Relaxed structures from a DFT study of SiH3(NMe2) adsorbed on bare monoclinic ZrO2(-111)

They can include metastable forms and reference structures, such as a clean host or a free molecule. Learned potentials proposed many of the starting structures, and made any amorphous part.

A slab (C2H9NO72SiZr36), relaxed in r2SCAN+rVV10 with the first 36 atoms held:
121
Lattice="11.9703 0 0 -4.9808 11.1149 0 0 0 30" pbc="T T F"
O 8.003 3.232 5
O 2.352 6.937 5
O -3.298 10.642 5
O 10.682 0.442 5.446
O 5.032 4.147 5.446
O -0.619 7.852 5.446
O 4.436 0.532 5.537
O -1.214 4.237 5.537
O 5.106 7.942 5.537
O 8.232 0.659 5.926
Zr 9.528 2.347 5.899
O 2.582 4.364 5.926
Zr 3.877 6.052 5.899
O -3.069 8.069 5.926
Zr -1.773 9.757 5.899
O 1.8 2.027 6.142
O 8.12 5.732 6.142
O 2.47 9.437 6.142
Zr 3.832 2.599 6.155
Zr -1.819 6.304 6.155
Zr 4.501 10.009 6.155
Zr 6.307 0.128 6.431
Zr 0.589 0.353 6.428
Zr 0.657 3.833 6.431
Zr 6.909 4.058 6.428
Zr 6.976 7.538 6.431
Zr 1.258 7.763 6.428
O 5.876 2.143 6.948
O 0.226 5.848 6.948
O 6.546 9.553 6.948
O -0.562 2.257 7.149
O 5.758 5.962 7.149
O 0.108 9.667 7.149
O 8.593 3.098 7.498
O 2.943 6.803 7.498
O -2.708 10.508 7.498
O 3.775 2.963 8.142
O -1.886 6.638 8.128
O 4.441 10.357 8.142
O 6.697 0.211 8.515
O 1.04 3.906 8.52
O 7.354 7.624 8.503
O 0.247 0.31 8.74
O 6.562 4.003 8.736
O 0.915 7.716 8.732
Zr 6.203 9.476 9.05
Zr 5.535 2.074 9.053
Zr -0.093 5.77 9.058
O 4.256 0.473 9.201
O 4.919 7.884 9.229
Zr -0.284 2.292 9.325
O -1.385 4.17 9.275
Zr 6.049 5.995 9.282
Zr 0.397 9.697 9.285
Zr 8.615 3.597 9.517
Zr 2.958 7.29 9.533
Zr -2.678 11.004 9.485
O 9.721 1.718 9.57
O 4.103 5.426 9.597
O -1.566 9.143 9.571
Zr -2.855 7.541 9.734
Zr 8.449 0.125 9.762
Zr 2.801 3.861 9.773
O 1.808 1.889 10.072
O 8.1 5.588 10.066
O 2.458 9.286 10.085
O 7.296 1.979 10.311
O 1.659 5.685 10.284
O -4.007 9.389 10.287
O -1.097 6.715 10.606
O 4.566 2.947 10.678
O 5.257 10.383 10.676
O 6.074 6.511 11.3
O 0.425 10.205 11.308
O -0.284 2.596 11.381
O -2.405 11.033 11.623
O 8.922 3.63 11.678
O 3.23 7.316 11.701
O -3.19 7.464 11.836
O 8.122 0.041 11.864
O 2.449 3.743 11.878
Zr 1.518 1.746 12.249
Zr 7.688 2.044 12.396
Zr 7.732 5.544 12.365
Zr 2.117 9.221 12.361
Zr -3.619 9.464 12.373
O 0.001 5.152 12.52
Zr 2.009 5.751 12.501
O 6.55 3.857 12.643
Zr -1.159 6.994 12.591
O 0.866 7.551 12.615
Zr 4.515 3.29 12.664
Zr 5.196 10.712 12.661
O 0.266 0.163 12.769
O 5.788 1.518 12.937
Zr -1.257 3.594 12.928
Zr 5.13 7.246 12.895
O 6.428 8.941 12.854
Zr -0.497 10.928 12.916
O 3.991 5.326 13.215
O 3.332 1.68 13.301
O 9.565 1.65 13.305
O -2.372 5.479 13.328
O -1.747 9.075 13.255
O 3.989 9.16 13.358
O 0.55 2.706 13.846
O 6.659 6.374 13.802
O 1.017 10.022 13.81
H -0.726 4.177 14.846
H -0.7 6.155 14.848
N 1.348 5.591 14.897
H 0.47 7.533 15.034
H 2.407 3.442 15.08
Si 0.924 3.778 15.083
C 0.245 6.494 15.288
H 3.35 5.317 15.546
H 2.778 6.999 15.572
C 2.498 5.955 15.758
H 0.071 6.436 16.369
H 0.561 3.455 16.493
H 2.235 5.872 16.819

A slab (C2H9NO72SiZr36), relaxed in r2SCAN+rVV10 with the first 36 atoms held:
121
Lattice="11.9703 0 0 -4.9808 11.1149 0 0 0 30" pbc="T T F"
O 8.003 3.232 5
O 2.352 6.937 5
O -3.298 10.642 5
O 10.682 0.442 5.446
O 5.032 4.147 5.446
O -0.619 7.852 5.446
O 4.436 0.532 5.537
O -1.214 4.237 5.537
O 5.106 7.942 5.537
O 8.232 0.659 5.926
Zr 9.528 2.347 5.899
O 2.582 4.364 5.926
Zr 3.877 6.052 5.899
O -3.069 8.069 5.926
Zr -1.773 9.757 5.899
O 1.8 2.027 6.142
O 8.12 5.732 6.142
O 2.47 9.437 6.142
Zr 3.832 2.599 6.155
Zr -1.819 6.304 6.155
Zr 4.501 10.009 6.155
Zr 6.307 0.128 6.431
Zr 0.589 0.353 6.428
Zr 0.657 3.833 6.431
Zr 6.909 4.058 6.428
Zr 6.976 7.538 6.431
Zr 1.258 7.763 6.428
O 5.876 2.143 6.948
O 0.226 5.848 6.948
O 6.546 9.553 6.948
O -0.562 2.257 7.149
O 5.758 5.962 7.149
O 0.108 9.667 7.149
O 8.593 3.098 7.498
O 2.943 6.803 7.498
O -2.708 10.508 7.498
O 3.773 2.946 8.14
O -1.873 6.665 8.135
O 4.449 10.37 8.135
O 6.692 0.217 8.518
O 1.045 3.922 8.508
O 7.365 7.626 8.512
O 0.242 0.306 8.734
O 6.558 4.006 8.735
O 0.912 7.717 8.752
Zr 5.545 2.071 9.05
Zr 6.209 9.479 9.044
Zr -0.109 5.778 9.054
O 4.253 0.473 9.224
O -1.401 4.176 9.186
O 4.923 7.88 9.198
Zr -0.275 2.298 9.285
Zr 6.046 5.997 9.29
Zr 0.386 9.713 9.343
Zr 8.62 3.612 9.517
Zr 2.97 7.293 9.498
Zr -2.681 11.024 9.513
O 9.746 1.725 9.608
O 4.09 5.423 9.59
O -1.566 9.137 9.619
Zr 8.457 0.141 9.746
Zr 2.797 3.833 9.757
Zr -2.847 7.528 9.757
O 1.773 1.896 10.067
O 8.095 5.59 10.06
O 2.481 9.294 10.055
O 7.299 1.983 10.296
O 1.652 5.679 10.296
O -3.999 9.401 10.288
O 4.568 2.949 10.671
O -1.112 6.616 10.665
O 5.239 10.351 10.662
O -0.251 2.839 11.306
O 6.062 6.496 11.314
O 0.453 10.187 11.36
O 3.275 7.348 11.648
O 8.899 3.638 11.658
O -2.388 11.093 11.678
O 8.119 0.044 11.844
O -3.22 7.441 11.846
O 2.458 3.771 11.851
Zr 2.188 9.18 12.248
Zr -3.625 9.472 12.341
Zr 1.419 1.861 12.366
Zr 7.678 2.053 12.375
Zr 7.763 5.537 12.375
Zr 2.025 5.772 12.388
O 0.877 7.59 12.474
O 0.219 0.175 12.617
Zr 4.514 3.318 12.649
Zr 5.188 10.72 12.644
O 6.542 3.856 12.667
Zr -1.14 7.023 12.657
O 5.761 1.503 12.915
Zr -1.191 3.568 12.914
O 0.128 5.255 12.937
Zr 5.152 7.25 12.925
O 6.45 8.948 12.912
Zr -0.614 11.017 12.98
O -1.723 9.049 13.101
O 9.547 1.66 13.268
O 3.919 5.362 13.257
O 4.008 9.159 13.316
O 3.294 1.795 13.351
O -2.339 5.449 13.353
O 0.321 2.655 13.806
O 6.671 6.357 13.811
O 1.137 9.982 13.849
H -0.458 8.049 15.047
H 1.783 8.066 15.035
Si 0.635 9.1 15.207
N -0.776 10.59 15.21
H -2.453 9.332 15.373
H 5.733 0.9 15.536
H -2.788 11.057 15.71
C -2.057 10.244 15.82
C 4.761 0.622 15.947
H 4.092 1.487 15.884
H 0.954 9.453 16.625
H -1.936 10.061 16.896
H 4.903 0.37 17.004

A slab (C2H9NO72SiZr36), relaxed in r2SCAN+rVV10 with the first 36 atoms held:
121
Lattice="11.9703 0 0 -4.9808 11.1149 0 0 0 30" pbc="T T F"
O 8.003 3.232 5
O 2.352 6.937 5
O -3.298 10.642 5
O 10.682 0.442 5.446
O 5.032 4.147 5.446
O -0.619 7.852 5.446
O 4.436 0.532 5.537
O -1.214 4.237 5.537
O 5.106 7.942 5.537
O 8.232 0.659 5.926
Zr 9.528 2.347 5.899
O 2.582 4.364 5.926
Zr 3.877 6.052 5.899
O -3.069 8.069 5.926
Zr -1.773 9.757 5.899
O 1.8 2.027 6.142
O 8.12 5.732 6.142
O 2.47 9.437 6.142
Zr 3.832 2.599 6.155
Zr -1.819 6.304 6.155
Zr 4.501 10.009 6.155
Zr 6.307 0.128 6.431
Zr 0.589 0.353 6.428
Zr 0.657 3.833 6.431
Zr 6.909 4.058 6.428
Zr 6.976 7.538 6.431
Zr 1.258 7.763 6.428
O 5.876 2.143 6.948
O 0.226 5.848 6.948
O 6.546 9.553 6.948
O -0.562 2.257 7.149
O 5.758 5.962 7.149
O 0.108 9.667 7.149
O 8.593 3.098 7.498
O 2.943 6.803 7.498
O -2.708 10.508 7.498
O 3.772 2.958 8.134
O -1.883 6.651 8.147
O 4.449 10.358 8.141
O 6.694 0.206 8.506
O 1.032 3.906 8.519
O 7.372 7.631 8.515
O 0.249 0.307 8.739
O 6.561 4.009 8.733
O 0.913 7.717 8.735
Zr 5.533 2.063 9.044
Zr -0.123 5.786 9.085
Zr 6.223 9.47 9.051
O 4.249 0.472 9.199
O 4.916 7.891 9.192
Zr -0.278 2.287 9.304
O -1.396 4.165 9.264
Zr 6.049 6.008 9.277
Zr 0.392 9.698 9.287
Zr 8.605 3.596 9.495
Zr 2.962 7.306 9.513
Zr -2.685 11.017 9.513
O 9.718 1.714 9.565
O 4.101 5.431 9.603
O -1.561 9.144 9.601
Zr 8.452 0.118 9.75
Zr 2.8 3.844 9.746
Zr -2.82 7.532 9.8
O 1.791 1.899 10.095
O 8.095 5.594 10.078
O 2.447 9.296 10.078
O 7.276 1.954 10.291
O 1.656 5.68 10.283
O -4 9.403 10.314
O 4.568 2.939 10.662
O -1.083 6.654 10.694
O 5.259 10.374 10.678
O 6.077 6.57 11.281
O 0.412 10.216 11.313
O -0.303 2.623 11.356
O 8.853 3.584 11.613
O 3.265 7.349 11.664
O -2.407 11.063 11.663
O 2.478 3.765 11.846
O 8.122 0.042 11.861
O -3.175 7.503 11.901
Zr 7.71 5.561 12.332
Zr 1.459 1.854 12.37
Zr 7.632 2.028 12.365
Zr 2.088 5.763 12.402
Zr 2.095 9.231 12.359
Zr -3.608 9.503 12.401
Zr 4.513 3.309 12.64
O 6.536 3.865 12.633
O 0.893 7.53 12.585
Zr 5.193 10.705 12.657
O 0.243 0.223 12.821
Zr -1.397 3.5 12.831
O 0.046 5.117 12.791
Zr -1.144 7.02 12.802
O 5.756 1.527 12.92
Zr 5.138 7.279 12.893
O 6.43 8.981 12.867
Zr -0.524 10.95 12.919
O -2.406 5.41 13.204
O 4.025 5.364 13.175
O 9.534 1.682 13.294
O -1.752 9.12 13.333
O 3.317 1.749 13.354
O 3.981 9.168 13.357
O 0.58 2.977 13.84
O 6.666 6.399 13.787
O 1.006 10.044 13.799
H 1.815 5.158 14.351
Si 0.351 4.602 14.603
H -1.166 4.099 14.725
N -0.355 6.384 14.981
H 1.553 7.332 14.985
H -2.307 5.755 15.527
C 0.665 7.245 15.609
H 0.28 8.256 15.758
C -1.481 6.332 15.935
H 0.665 4.233 16.021
H -1.834 7.346 16.15
H 0.967 6.832 16.58
H -1.165 5.879 16.883
